Relaxed crystal structures

Tl2SnO3 (Cmcm), relaxed in r2SCAN:
{"group": "Cmcm", "cell": {"a": 10.5, "b": 7.271, "c": 5.812}, "sites": [["Tl", "8g", 0.1619, 0.1225, 0.25], ["Sn", "4c", 0, 0.5867, 0.25], ["O", "4c", 0, 0.8548, 0.25], ["O", "8e", 0.3738, 0, 0]]}
